Relaxed point defects in TeMg4Se3 (P3m1)

Each is one defect in a periodic cell, named by the atoms that it adds and removes. Nearby atoms may have rearranged, and its site needn't be the most stable one. Unless it was free, the lattice is the bulk crystal's, which may come from another functional.

One Se vacancy (Mg28Se20Te7, charge +2), relaxed in r2SCAN+rVV10:
55
Lattice="-8.5899 -7.4391 0 -10.7374 3.7195 0 0 0 -13.9003" pbc="T T T"
Te -8.585 -7.414 -13.772
Te -10.714 -3.732 -13.777
Te -6.463 -3.729 -13.767
Mg -12.924 -4.988 -12.76
Mg -2.175 -1.294 -12.775
Mg -14.961 -1.235 -12.774
Mg -10.767 -1.179 -12.777
Mg -6.447 -1.179 -12.76
Mg -8.537 2.463 -12.761
Mg -8.589 -4.956 -12.629
Se -12.911 -4.968 -10.216
Se -14.989 -1.258 -10.225
Se -2.185 -1.268 -10.226
Se -10.744 -1.193 -10.227
Se -6.441 -1.212 -10.216
Se -8.571 2.462 -10.216
Se -8.591 -4.959 -10.027
Mg -6.325 -3.664 -9.482
Mg -10.847 -3.646 -9.48
Mg -10.749 3.588 -9.479
Mg -15.041 -3.727 -9.446
Mg -12.885 -0.001 -9.418
Mg -8.584 -0.004 -9.444
Mg -4.298 0.007 -9.448
Mg -8.59 -4.959 -7.195
Se -15.047 -3.725 -6.884
Se -10.767 -3.703 -6.9
Se -6.412 -3.705 -6.903
Se -12.884 0 -6.853
Se -8.577 -0.013 -6.881
Se -4.291 0.014 -6.885
Se -10.738 3.685 -6.9
Mg -12.901 -4.953 -6.172
Mg -15.034 -1.257 -6.176
Mg -10.722 -1.233 -6.174
Mg -6.426 -1.232 -6.174
Mg -2.161 -1.228 -6.174
Mg -8.588 2.463 -6.173
Se -12.953 -4.911 -3.584
Se -15.018 -1.301 -3.589
Se -10.702 -1.196 -3.587
Se -6.368 -1.221 -3.585
Se -2.209 -1.22 -3.587
Se -8.605 2.398 -3.584
Mg -12.891 0.003 -2.959
Mg -15.13 -3.766 -2.777
Mg -8.508 -0.067 -2.781
Mg -4.289 0.099 -2.775
Mg -5.811 -3.387 -2.466
Mg -11.36 -3.34 -2.468
Mg -10.76 2.993 -2.465
Te -12.881 0.002 -0.145
Te -15.023 -3.706 -0.017
Te -8.602 0.003 -0.021
Te -4.284 -0.011 -0.016

One Se vacancy (Mg28Se20Te7, charge -2), relaxed in r2SCAN+rVV10:
55
Lattice="-8.5899 -7.4391 0 -10.7374 3.7195 0 0 0 -13.9003" pbc="T T T"
Te -12.879 0.047 -13.893
Te -4.328 -0.011 -13.864
Te -6.602 -3.772 -13.79
Te -8.605 -7.213 -13.717
Mg -12.859 -4.929 -12.77
Mg -10.744 -1.286 -12.76
Mg -15.067 -1.189 -12.787
Mg -8.629 2.512 -12.775
Mg -6.484 -1.271 -12.715
Mg -2.11 -1.183 -12.722
Mg -8.811 -4.703 -12.144
Se -12.892 -4.976 -10.209
Se -6.402 -1.496 -10.167
Se -14.948 -1.182 -10.234
Se -10.774 -1.107 -10.207
Se -1.99 -1.039 -10.167
Se -8.474 2.321 -10.239
Mg -10.501 -3.731 -9.839
Mg -8.163 -7.064 -9.498
Mg -6.738 -4.322 -9.544
Mg -15.047 -3.676 -9.514
Mg -8.491 -0.128 -9.494
Mg -4.3 -0.054 -9.508
Mg -12.869 0.185 -9.472
Se -10.668 -3.762 -7.079
Se -15.032 -3.727 -6.9
Se -6.467 -3.746 -6.926
Se -12.903 -0.002 -6.877
Se -8.561 -0.013 -6.885
Se -4.286 -0.035 -6.897
Se -10.725 3.666 -6.876
Mg -12.837 -4.96 -6.257
Mg -8.575 -5.013 -6.159
Mg -10.729 -1.289 -6.248
Mg -15.072 -1.241 -6.152
Mg -6.433 -1.288 -6.146
Mg -2.123 -1.245 -6.1
Mg -8.593 2.471 -6.107
Se -12.921 -4.979 -3.651
Se -8.623 -4.964 -3.571
Se -10.766 -1.232 -3.647
Se -6.458 -1.266 -3.545
Se -15.073 -1.226 -3.547
Se -2.151 -1.219 -3.502
Se -8.629 2.492 -3.509
Mg -10.793 -3.711 -2.859
Mg -15.035 -3.723 -2.798
Mg -12.9 -0.004 -2.789
Mg -8.618 -0.019 -2.807
Mg -4.323 0.003 -2.767
Mg -6.503 -3.738 -2.696
Mg -8.614 -7.396 -2.633
Te -10.766 -3.709 -0.116
Te -15.034 -3.704 -0.007
Te -8.613 0.015 -0.013

One Se vacancy (Mg28Se20Te7, charge -1, atomic moments summing to 0.2 μB), relaxed in r2SCAN+rVV10:
55
Lattice="-8.5899 -7.4391 0 -10.7374 3.7195 0 0 0 -13.9003" pbc="T T T"
Te -10.705 -3.733 -13.872
Te -6.582 -3.771 -13.767
Te -8.595 -7.265 -13.73
Mg -12.881 -4.949 -12.789
Mg -15.058 -1.205 -12.782
Mg -10.764 -1.233 -12.788
Mg -6.476 -1.248 -12.752
Mg -2.131 -1.202 -12.757
Mg -8.594 2.51 -12.784
Mg -8.705 -4.834 -12.172
Se -12.844 -4.999 -10.223
Se -6.444 -1.417 -10.189
Se -15.011 -1.211 -10.22
Se -10.765 -1.165 -10.225
Se -2.035 -1.112 -10.192
Se -8.486 2.408 -10.23
Mg -10.535 -3.75 -9.719
Mg -8.335 -7.152 -9.558
Mg -6.723 -4.094 -9.586
Mg -14.98 -3.705 -9.49
Mg -8.544 -0.059 -9.479
Mg -4.302 -0.062 -9.485
Mg -12.884 0.106 -9.465
Se -10.678 -3.756 -7.043
Se -6.488 -3.76 -6.964
Se -19.307 -3.715 -6.935
Se -15.011 -3.725 -6.894
Se -12.892 0 -6.879
Se -8.582 -0.005 -6.884
Se -4.295 -0.032 -6.891
Mg -12.834 -4.963 -6.202
Mg -10.732 -1.288 -6.197
Mg -6.449 -1.292 -6.156
Mg -15.069 -1.232 -6.159
Mg -8.588 -4.986 -6.105
Mg -2.111 -1.229 -6.135
Mg -8.592 2.49 -6.134
Se -12.887 -4.961 -3.603
Se -10.758 -1.258 -3.599
Se -6.455 -1.272 -3.558
Se -15.078 -1.218 -3.559
Se -8.614 -4.96 -3.531
Se -2.129 -1.217 -3.538
Se -8.625 2.494 -3.538
Mg -15.036 -3.717 -2.823
Mg -10.762 -3.721 -2.753
Mg -12.9 0.002 -2.823
Mg -8.609 -0.01 -2.821
Mg -4.31 -0.004 -2.805
Mg -8.6 -7.408 -2.657
Mg -6.489 -3.732 -2.683
Te -15.023 -3.698 -0.026
Te -12.905 0.04 -0.021
Te -8.613 0.023 -0.022
Te -4.323 -0.014 -0.001

One Te vacancy (Mg28Se21Te6, charge -2), loosely relaxed in r2SCAN+rVV10:
55
Lattice="-8.5899 -7.4391 0 -10.7374 3.7195 0 0 0 -13.9003" pbc="T T T"
Te -6.575 -3.781 -13.859
Te -12.78 0.113 -13.871
Te -8.524 0.16 -13.863
Te -10.734 -3.827 -13.84
Te -15.309 -3.721 -13.808
Te -4.022 -0.092 -13.806
Mg -8.622 -5.786 -13.397
Mg -13.033 -4.976 -12.863
Mg -10.633 -1.275 -12.851
Mg -15.003 -1.159 -12.857
Mg -6.366 -1.232 -12.836
Mg -1.493 -1.06 -12.696
Mg -9.206 2.67 -12.66
Se -8.58 -5.034 -10.463
Se -12.892 -4.996 -10.26
Se -15.01 -1.272 -10.254
Se -10.733 -1.265 -10.247
Se -6.46 -1.282 -10.246
Se -2.239 -1.297 -10.141
Se -8.491 2.412 -10.115
Mg -10.734 3.657 -9.673
Mg -10.674 -3.802 -9.591
Mg -6.491 -3.803 -9.569
Mg -14.991 -3.739 -9.427
Mg -12.886 -0.03 -9.439
Mg -8.585 -0.045 -9.43
Mg -4.339 -0.026 -9.435
Se -8.591 -7.412 -7.016
Se -10.756 -3.731 -6.972
Se -6.436 -3.708 -6.955
Se -15.029 -3.696 -6.838
Se -12.873 0 -6.849
Se -8.595 -0.008 -6.838
Se -4.312 0.018 -6.846
Mg -8.596 -4.955 -6.182
Mg -12.885 -4.941 -6.071
Mg -10.735 -1.278 -6.096
Mg -15.043 -1.211 -6.091
Mg -6.444 -1.25 -6.077
Mg -2.104 -1.195 -6.119
Mg -8.642 2.521 -6.106
Se -8.616 -4.837 -3.642
Se -12.931 -4.912 -3.49
Se -15.043 -1.184 -3.513
Se -10.743 -1.214 -3.521
Se -6.423 -1.184 -3.498
Se -2.085 -1.156 -3.543
Se -8.689 2.565 -3.529
Mg -12.878 0.091 -2.775
Mg -8.597 0.088 -2.77
Mg -15.128 -3.689 -2.721
Mg -10.744 -3.697 -2.72
Mg -6.486 -3.685 -2.739
Mg -4.229 0.022 -2.711
Mg -8.628 -7.194 -2.276

One Te vacancy (Mg28Se21Te6, charge -1, atomic moments summing to 0.2 μB), relaxed in r2SCAN+rVV10:
55
Lattice="-8.5899 -7.4391 0 -10.7374 3.7195 0 0 0 -13.9003" pbc="T T T"
Te -10.732 -3.887 -13.853
Te -6.572 -3.818 -13.861
Te -12.753 0.102 -13.862
Te -8.547 0.159 -13.855
Te -15.248 -3.688 -13.834
Te -4.093 -0.119 -13.827
Mg -8.618 -5.676 -13.122
Mg -13.038 -5.009 -12.841
Mg -10.626 -1.331 -12.844
Mg -6.413 -1.263 -12.819
Mg -14.984 -1.14 -12.829
Mg -1.576 -1.023 -12.81
Mg -9.132 2.732 -12.798
Se -8.592 -5.029 -10.398
Se -12.914 -4.988 -10.25
Se -10.722 -1.277 -10.252
Se -6.45 -1.268 -10.237
Se -2.153 -1.263 -10.227
Se -15.016 -1.244 -10.241
Se -8.583 2.46 -10.217
Mg -10.705 -3.79 -9.551
Mg -6.49 -3.779 -9.531
Mg -15.047 -3.733 -9.468
Mg -12.864 -0.007 -9.471
Mg -8.59 -0.007 -9.467
Mg -4.291 -0.034 -9.473
Mg -10.739 3.705 -9.498
Se -8.593 -7.414 -6.911
Se -15.045 -3.707 -6.873
Se -10.747 -3.726 -6.941
Se -6.454 -3.712 -6.926
Se -12.874 0.013 -6.877
Se -8.591 0.015 -6.871
Se -4.292 0.002 -6.878
Mg -12.892 -4.949 -6.108
Mg -8.6 -4.947 -6.118
Mg -10.733 -1.253 -6.114
Mg -15.038 -1.216 -6.117
Mg -6.443 -1.236 -6.106
Mg -2.122 -1.212 -6.086
Mg -8.622 2.51 -6.079
Se -8.605 -4.892 -3.558
Se -12.926 -4.925 -3.52
Se -15.029 -1.188 -3.531
Se -10.736 -1.223 -3.529
Se -6.435 -1.196 -3.518
Se -2.097 -1.17 -3.506
Se -8.665 2.549 -3.497
Mg -12.87 0.061 -2.763
Mg -8.596 0.055 -2.758
Mg -15.088 -3.68 -2.741
Mg -10.757 -3.705 -2.741
Mg -6.458 -3.686 -2.749
Mg -4.266 0.024 -2.73
Mg -8.607 -7.294 -2.422

One Mg vacancy (Mg27Se21Te7, charge -2), loosely relaxed in r2SCAN+rVV10:
55
Lattice="-8.5899 -7.4391 0 -10.7374 3.7195 0 0 0 -13.9003" pbc="T T T"
Te -15 -3.726 -13.866
Te -12.883 -0.001 -13.873
Te -8.602 0.023 -13.867
Te -4.312 -0.017 -13.866
Te -8.578 -7.226 -13.83
Te -10.551 -3.832 -13.831
Te -6.626 -3.822 -13.832
Mg -10.744 -1.362 -12.857
Mg -15.132 -1.172 -12.863
Mg -2.038 -1.18 -12.862
Mg -12.772 -4.909 -12.847
Mg -6.455 -1.352 -12.849
Mg -8.677 2.549 -12.846
Se -12.884 -4.952 -10.24
Se -8.593 -4.961 -10.231
Se -15.036 -1.232 -10.25
Se -10.746 -1.247 -10.246
Se -6.437 -1.246 -10.24
Se -2.141 -1.243 -10.25
Se -8.599 2.475 -10.239
Mg -8.593 -7.365 -9.505
Mg -10.672 -3.76 -9.502
Mg -6.51 -3.762 -9.506
Mg -15.038 -3.717 -9.513
Mg -12.887 -0.002 -9.502
Mg -8.592 -0.009 -9.511
Mg -4.29 -0.001 -9.512
Se -15.037 -3.721 -6.907
Se -10.753 -3.71 -6.899
Se -6.424 -3.713 -6.901
Se -12.885 -0.001 -6.9
Se -8.585 -0.007 -6.906
Se -4.292 0.003 -6.907
Se -10.739 3.698 -6.9
Mg -8.589 -4.96 -6.156
Mg -12.882 -4.952 -6.11
Mg -15.037 -1.238 -6.107
Mg -10.736 -1.245 -6.108
Mg -6.436 -1.247 -6.11
Mg -2.143 -1.237 -6.107
Mg -8.597 2.478 -6.111
Se -8.593 -4.961 -3.587
Se -12.884 -4.959 -3.538
Se -15.039 -1.239 -3.536
Se -10.74 -1.245 -3.538
Se -6.444 -1.245 -3.538
Se -2.146 -1.239 -3.535
Se -8.595 2.48 -3.538
Mg -15.033 -3.723 -2.74
Mg -12.888 -0.003 -2.748
Mg -8.593 -0.002 -2.741
Mg -4.299 -0.004 -2.74
Mg -8.59 -7.424 -2.645
Mg -10.724 -3.731 -2.646
Mg -6.462 -3.731 -2.646

One Mg vacancy (Mg27Se21Te7, charge -1, atomic moments summing to 0.6 μB), loosely relaxed in r2SCAN+rVV10:
55
Lattice="-8.5899 -7.4391 0 -10.7374 3.7195 0 0 0 -13.9003" pbc="T T T"
Te -14.899 -3.756 -13.863
Te -10.408 -3.795 -13.863
Te -6.773 -3.779 -13.881
Te -4.295 -0.078 -13.872
Te -13.005 -0.014 -13.863
Te -8.663 0.047 -13.887
Te -8.518 -7.222 -13.844
Mg -12.672 -4.994 -12.798
Mg -15.242 -1.253 -12.801
Mg -10.802 -1.309 -12.833
Mg -6.534 -1.271 -12.798
Mg -1.99 -1.194 -12.834
Mg -8.613 2.548 -12.824
Se -8.59 -4.948 -10.263
Se -12.86 -4.956 -10.23
Se -15.065 -1.23 -10.23
Se -10.759 -1.246 -10.246
Se -6.445 -1.243 -10.226
Se -2.126 -1.239 -10.248
Se -8.586 2.481 -10.238
Mg -8.58 -7.353 -9.5
Mg -10.658 -3.754 -9.474
Mg -6.529 -3.756 -9.46
Mg -15.027 -3.722 -9.493
Mg -12.898 0.003 -9.49
Mg -8.606 -0.001 -9.495
Mg -4.279 -0.008 -9.492
Se -15.024 -3.722 -6.896
Se -10.749 -3.705 -6.885
Se -6.43 -3.71 -6.873
Se -12.894 -0.001 -6.894
Se -8.591 -0.004 -6.899
Se -4.288 0.002 -6.894
Se -10.734 3.697 -6.906
Mg -8.594 -4.969 -6.179
Mg -12.874 -4.955 -6.107
Mg -15.038 -1.241 -6.106
Mg -10.743 -1.236 -6.112
Mg -6.44 -1.237 -6.114
Mg -2.136 -1.238 -6.11
Mg -8.591 2.482 -6.123
Se -8.604 -4.992 -3.608
Se -12.869 -4.957 -3.523
Se -15.054 -1.238 -3.522
Se -10.749 -1.236 -3.532
Se -6.445 -1.237 -3.532
Se -2.133 -1.242 -3.531
Se -8.578 2.482 -3.545
Mg -15.025 -3.726 -2.758
Mg -6.502 -3.736 -2.774
Mg -12.9 0.001 -2.76
Mg -8.597 0.007 -2.772
Mg -4.284 -0.007 -2.767
Mg -10.699 -3.726 -2.734
Mg -10.719 3.71 -2.676

One interstitial Se atom (Mg28Se22Te7, charge -2), relaxed in r2SCAN+rVV10:
57
Lattice="-8.5899 -7.4391 0 -10.7374 3.7195 0 0 0 -13.9003" pbc="T T T"
Te -10.628 -3.791 -13.856
Te -13.02 -0.082 -13.851
Te -4.31 -0.013 -13.877
Te -8.62 0.124 -13.853
Mg -12.895 -4.914 -12.843
Mg -6.508 -1.278 -12.848
Mg -2.109 -1.271 -12.845
Mg -10.759 -1.247 -12.848
Mg -8.465 -5.053 -12.537
Mg -15.204 -1.33 -12.543
Mg -8.597 2.643 -12.547
Se -17.207 -2.484 -11.14
Se -13.146 -4.965 -10.282
Se -6.319 -1.472 -10.286
Se -10.743 -1.237 -10.274
Se -2.029 -1.032 -10.281
Se -9.037 -4.671 -9.996
Se -14.576 -1.045 -10
Se -8.622 1.962 -10.009
Mg -8.383 -7.256 -9.618
Mg -6.401 -4.019 -9.619
Mg -15.316 -3.633 -9.621
Mg -4.302 -0.006 -9.558
Mg -11.179 -3.585 -9.381
Mg -8.49 -0.438 -9.388
Mg -12.577 0.287 -9.381
Se -8.582 -7.421 -6.981
Se -6.441 -3.766 -6.978
Se -15.087 -3.725 -6.976
Se -4.307 -0.01 -6.948
Se -10.891 -3.675 -6.804
Se -8.574 -0.148 -6.809
Se -12.793 0.08 -6.804
Mg -8.651 -4.929 -6.288
Mg -14.995 -1.234 -6.271
Mg -8.614 2.415 -6.277
Mg -12.994 -4.982 -6.129
Mg -6.397 -1.322 -6.132
Mg -2.13 -1.164 -6.131
Mg -10.749 -1.245 -5.983
Se -8.627 -4.96 -3.676
Se -15.04 -1.247 -3.665
Se -8.615 2.451 -3.668
Se -12.916 -4.988 -3.559
Se -6.447 -1.251 -3.561
Se -2.179 -1.238 -3.56
Se -10.758 -1.25 -3.426
Mg -8.592 -7.437 -2.86
Mg -6.466 -3.758 -2.861
Mg -15.078 -3.724 -2.855
Mg -10.746 -3.769 -2.743
Mg -12.944 -0.007 -2.738
Mg -8.587 0.016 -2.738
Mg -4.317 -0.015 -2.75
Te -15.035 -3.728 -0.105
Te -6.473 -3.728 -0.112
Te -10.751 3.704 -0.112

One interstitial Se atom (Mg28Se22Te7, charge -1, atomic moments summing to 0.6 μB), relaxed in r2SCAN+rVV10:
57
Lattice="-8.5899 -7.4391 0 -10.7374 3.7195 0 0 0 -13.9003" pbc="T T T"
Te -10.631 -3.772 -13.879
Te -12.995 -0.054 -13.886
Te -4.28 -0.015 -13.898
Te -8.608 0.142 -13.862
Mg -12.889 -4.938 -12.819
Mg -6.502 -1.258 -12.826
Mg -2.102 -1.273 -12.803
Mg -10.754 -1.246 -12.831
Mg -15.19 -1.311 -12.571
Mg -8.484 -5.015 -12.52
Mg -8.573 2.617 -12.511
Se -17.206 -2.472 -11.157
Se -13.152 -4.983 -10.278
Se -6.336 -1.47 -10.282
Se -10.757 -1.256 -10.272
Se -2.044 -1.053 -10.263
Se -9.038 -4.702 -10
Se -14.611 -1.086 -10.035
Se -8.648 1.97 -10.001
Mg -6.424 -4.006 -9.593
Mg -15.318 -3.67 -9.586
Mg -19.139 -3.561 -9.579
Mg -4.313 -0.018 -9.528
Mg -11.187 -3.606 -9.369
Mg -8.508 -0.438 -9.372
Mg -12.598 0.263 -9.377
Se -8.579 -7.425 -6.963
Se -6.446 -3.768 -6.973
Se -15.088 -3.726 -6.965
Se -4.308 -0.013 -6.935
Se -10.882 -3.684 -6.807
Se -8.578 -0.14 -6.808
Se -12.812 0.068 -6.814
Mg -8.649 -4.936 -6.272
Mg -15.007 -1.239 -6.255
Mg -8.613 2.416 -6.258
Mg -12.99 -4.984 -6.132
Mg -6.402 -1.319 -6.135
Mg -2.13 -1.17 -6.134
Mg -10.752 -1.247 -6
Se -8.625 -4.957 -3.664
Se -15.039 -1.242 -3.654
Se -8.609 2.452 -3.652
Se -12.915 -4.982 -3.558
Se -6.444 -1.245 -3.562
Se -2.16 -1.228 -3.557
Se -10.754 -1.245 -3.439
Mg -19.313 -3.709 -2.884
Mg -15.075 -3.721 -2.891
Mg -6.466 -3.749 -2.906
Mg -10.751 -3.759 -2.787
Mg -12.934 0.002 -2.79
Mg -8.584 0.012 -2.768
Mg -4.309 -0.012 -2.788
Te -8.573 -7.419 -0.089
Te -15.013 -3.7 -0.113
Te -6.459 -3.7 -0.132

One interstitial Te atom (Mg28Se21Te8, charge -2), loosely relaxed in r2SCAN+rVV10:
57
Lattice="-8.5899 -7.4391 0 -10.7374 3.7195 0 0 0 -13.9003" pbc="T T T"
Te -10.676 -3.759 -13.889
Te -12.96 -0.034 -13.884
Te -4.293 -0.002 -13.87
Te -8.577 0.075 -13.888
Mg -12.927 -4.901 -12.858
Mg -6.466 -1.313 -12.861
Mg -2.07 -1.227 -12.859
Mg -10.736 -1.231 -12.842
Mg -8.552 -4.976 -12.572
Mg -15.077 -1.263 -12.562
Mg -8.579 2.534 -12.582
Te -17.192 -2.471 -11.123
Se -13.134 -4.977 -10.295
Se -6.298 -1.454 -10.295
Se -10.729 -1.231 -10.284
Se -2.04 -1.024 -10.293
Se -9.079 -4.618 -9.976
Se -14.495 -1.026 -9.955
Se -8.625 1.907 -9.991
Mg -4.294 0.001 -9.558
Mg -8.464 -7.252 -9.548
Mg -6.35 -3.934 -9.54
Mg -15.26 -3.695 -9.547
Mg -11.217 -3.554 -9.367
Mg -8.48 -0.478 -9.373
Mg -12.517 0.32 -9.361
Se -4.291 -0.001 -6.954
Se -8.579 -7.408 -6.943
Se -15.071 -3.73 -6.939
Se -6.422 -3.747 -6.938
Se -10.896 -3.661 -6.792
Se -8.555 -0.156 -6.798
Se -12.757 0.106 -6.786
Mg -8.65 -4.906 -6.294
Mg -14.957 -1.22 -6.295
Mg -8.609 2.407 -6.281
Mg -12.977 -4.987 -6.113
Mg -6.371 -1.301 -6.116
Mg -2.126 -1.148 -6.113
Mg -10.731 -1.237 -5.975
Se -8.612 -4.947 -3.685
Se -15.017 -1.239 -3.685
Se -8.604 2.459 -3.676
Se -12.897 -4.99 -3.555
Se -6.422 -1.235 -3.559
Se -2.175 -1.224 -3.555
Se -10.741 -1.24 -3.429
Mg -8.584 -7.428 -2.875
Mg -15.057 -3.716 -2.875
Mg -6.444 -3.745 -2.882
Mg -10.732 -3.76 -2.776
Mg -12.93 0.004 -2.774
Mg -8.567 0.024 -2.773
Mg -4.302 -0.005 -2.733
Te -19.31 -3.715 -0.138
Te -15.038 -3.705 -0.137
Te -6.446 -3.739 -0.144

One interstitial Te atom (Mg28Se21Te8, charge -1, atomic moments summing to 0.6 μB), loosely relaxed in r2SCAN+rVV10:
57
Lattice="-8.5899 -7.4391 0 -10.7374 3.7195 0 0 0 -13.9003" pbc="T T T"
Te -10.653 -3.772 -13.886
Te -4.27 -0.023 -13.891
Mg -12.881 -4.942 -12.853
Mg -10.721 -1.26 -12.828
Mg -6.415 -1.311 -12.824
Mg -2.073 -1.23 -12.834
Mg -14.955 -1.288 -12.692
Mg -8.534 2.437 -12.739
Mg -8.531 -4.995 -12.597
Te -17.069 -2.572 -11.079
Se -13.107 -4.97 -10.286
Se -6.367 -1.382 -10.259
Se -10.822 -1.215 -10.266
Se -2.086 -0.978 -10.278
Se -14.619 -0.953 -10.07
Se -8.75 1.994 -10.113
Se -9.01 -4.61 -10.044
Mg -8.535 -7.205 -9.502
Mg -6.438 -3.86 -9.496
Mg -15.201 -3.724 -9.492
Mg -4.333 0.016 -9.505
Mg -11.162 -3.573 -9.366
Mg -8.569 -0.412 -9.399
Mg -12.611 0.369 -9.38
Se -8.586 -7.401 -6.925
Se -15.076 -3.72 -6.92
Se -6.448 -3.746 -6.917
Se -4.307 0 -6.924
Se -10.862 -3.678 -6.809
Se -8.577 -0.095 -6.841
Se -12.817 0.089 -6.823
Mg -8.644 -4.917 -6.2
Mg -15 -1.215 -6.226
Mg -8.62 2.439 -6.214
Mg -12.96 -4.979 -6.116
Mg -6.409 -1.287 -6.123
Mg -2.138 -1.161 -6.109
Mg -10.749 -1.229 -6.034
Se -12.882 -4.993 -3.565
Se -8.599 -4.95 -3.615
Se -6.422 -1.259 -3.56
Se -15.02 -1.238 -3.641
Se -2.151 -1.223 -3.552
Se -8.599 2.456 -3.632
Se -10.736 -1.25 -3.486
Mg -15.034 -3.728 -2.893
Mg -19.313 -3.71 -2.84
Mg -10.738 -3.749 -2.775
Mg -6.437 -3.75 -2.825
Mg -12.901 0.004 -2.81
Mg -8.568 -0.004 -2.803
Mg -4.298 -0.014 -2.766
Te -14.984 -3.748 -0.152
Te -6.401 -3.772 -0.052
Te -19.284 -3.726 -0.083
Te -12.872 -0.008 -0.025
Te -8.548 -0.03 -0.021

One interstitial Mg atom (Mg29Se21Te7, charge +1, atomic moments summing to 0.3 μB), relaxed in r2SCAN+rVV10:
57
Lattice="-8.5899 -7.4391 0 -10.7374 3.7195 0 0 0 -13.9003" pbc="T T T"
Mg -12.811 -4.998 -12.756
Mg -8.636 -4.92 -12.77
Mg -2.215 -1.28 -12.754
Mg -14.973 -1.212 -12.768
Mg -10.73 -1.237 -12.808
Mg -6.442 -1.153 -12.753
Mg -8.595 2.419 -12.766
Se -10.74 -1.236 -10.258
Se -12.889 -4.958 -10.223
Se -8.59 -4.959 -10.232
Se -15.04 -1.24 -10.23
Se -6.45 -1.238 -10.22
Se -2.153 -1.234 -10.222
Se -8.595 2.489 -10.229
Mg -15.035 -3.72 -9.455
Mg -10.738 -3.707 -9.48
Mg -6.446 -3.719 -9.456
Mg -12.88 -0.006 -9.479
Mg -8.606 0 -9.474
Mg -4.302 0 -9.46
Mg -0.006 0.002 -9.453
Se -8.59 -7.431 -6.89
Se -15.03 -3.718 -6.892
Se -10.742 -3.701 -6.927
Se -6.437 -3.714 -6.893
Se -12.87 0.005 -6.926
Se -8.592 -0.003 -6.92
Se -4.295 0.004 -6.909
Mg -12.869 -4.957 -6.178
Mg -8.605 -4.938 -6.182
Mg -15.01 -1.225 -6.182
Mg -10.735 -1.231 -6.161
Mg -6.443 -1.223 -6.17
Mg -2.155 -1.242 -6.178
Mg -8.589 2.469 -6.178
Se -12.873 -4.972 -3.603
Se -8.638 -4.917 -3.607
Se -14.977 -1.213 -3.606
Se -10.742 -1.231 -3.59
Se -6.436 -1.222 -3.595
Se -2.172 -1.232 -3.602
Se -8.594 2.434 -3.601
Mg -15.004 -3.735 -2.983
Mg -6.434 -3.694 -2.973
Mg -0.034 -0.002 -2.985
Mg -10.769 -3.692 -2.854
Mg -12.854 0.023 -2.851
Mg -8.594 -0.031 -2.857
Mg -4.299 0.003 -2.845
Mg -17.181 -2.485 -1.216
Te -8.586 -0.016 -0.051
Te -14.991 -3.75 -0.028
Te -10.749 -3.71 -0.049
Te -6.433 -3.667 -0.025
Te -12.866 0.007 -0.047
Te -4.292 -0.002 -0.039
Te -0.044 -0.024 -0.029

Se in place of one Mg atom (Mg27Se22Te7, charge +2), relaxed in r2SCAN+rVV10:
56
Lattice="-8.5899 -7.4391 0 -10.7374 3.7195 0 0 0 -13.9003" pbc="T T T"
Te -14.873 -3.661 -13.895
Te -4.338 -0.074 -13.889
Se -8.582 -4.891 -12.98
Mg -12.854 -5.06 -12.695
Mg -15.036 -1.22 -12.69
Mg -10.768 -1.177 -12.702
Mg -2.162 -1.217 -12.7
Mg -6.581 -1.12 -12.714
Mg -8.409 2.578 -12.684
Se -12.869 -4.958 -10.175
Se -15.055 -1.217 -10.168
Se -10.747 -1.248 -10.179
Se -6.461 -1.235 -10.193
Se -2.134 -1.225 -10.178
Se -8.571 2.498 -10.171
Se -8.589 -4.953 -10.019
Mg -15.016 -3.705 -9.401
Mg -10.753 -3.709 -9.353
Mg -6.438 -3.691 -9.351
Mg -12.89 0.01 -9.415
Mg -8.601 0.008 -9.41
Mg -4.299 -0.005 -9.414
Mg -10.726 3.703 -9.371
Se -12.886 0.015 -6.859
Se -8.592 0.015 -6.855
Se -4.296 0.005 -6.858
Se -15.027 -3.708 -6.85
Se -10.754 -3.697 -6.792
Se -6.428 -3.694 -6.788
Se -10.736 3.703 -6.815
Mg -8.591 -4.962 -6.178
Mg -12.905 -4.966 -6.113
Mg -15.007 -1.238 -6.113
Mg -10.741 -1.197 -6.113
Mg -6.446 -1.196 -6.107
Mg -2.165 -1.238 -6.11
Mg -8.569 2.486 -6.111
Se -8.596 -4.961 -3.575
Se -12.908 -4.96 -3.53
Se -15.017 -1.233 -3.53
Se -10.745 -1.196 -3.53
Se -6.451 -1.192 -3.522
Se -2.164 -1.227 -3.526
Se -8.569 2.496 -3.529
Mg -10.746 -3.701 -3.094
Mg -6.448 -3.699 -3.103
Mg -10.735 3.718 -2.995
Mg -15.031 -3.702 -2.814
Mg -12.893 0.022 -2.822
Mg -8.599 0.026 -2.819
Mg -4.294 0.015 -2.808
Te -19.255 -3.703 -0.054
Te -10.725 -3.716 -0.129
Te -6.477 -3.667 -0.128
Te -12.921 0.034 0
Te -8.706 0.134 -0.001
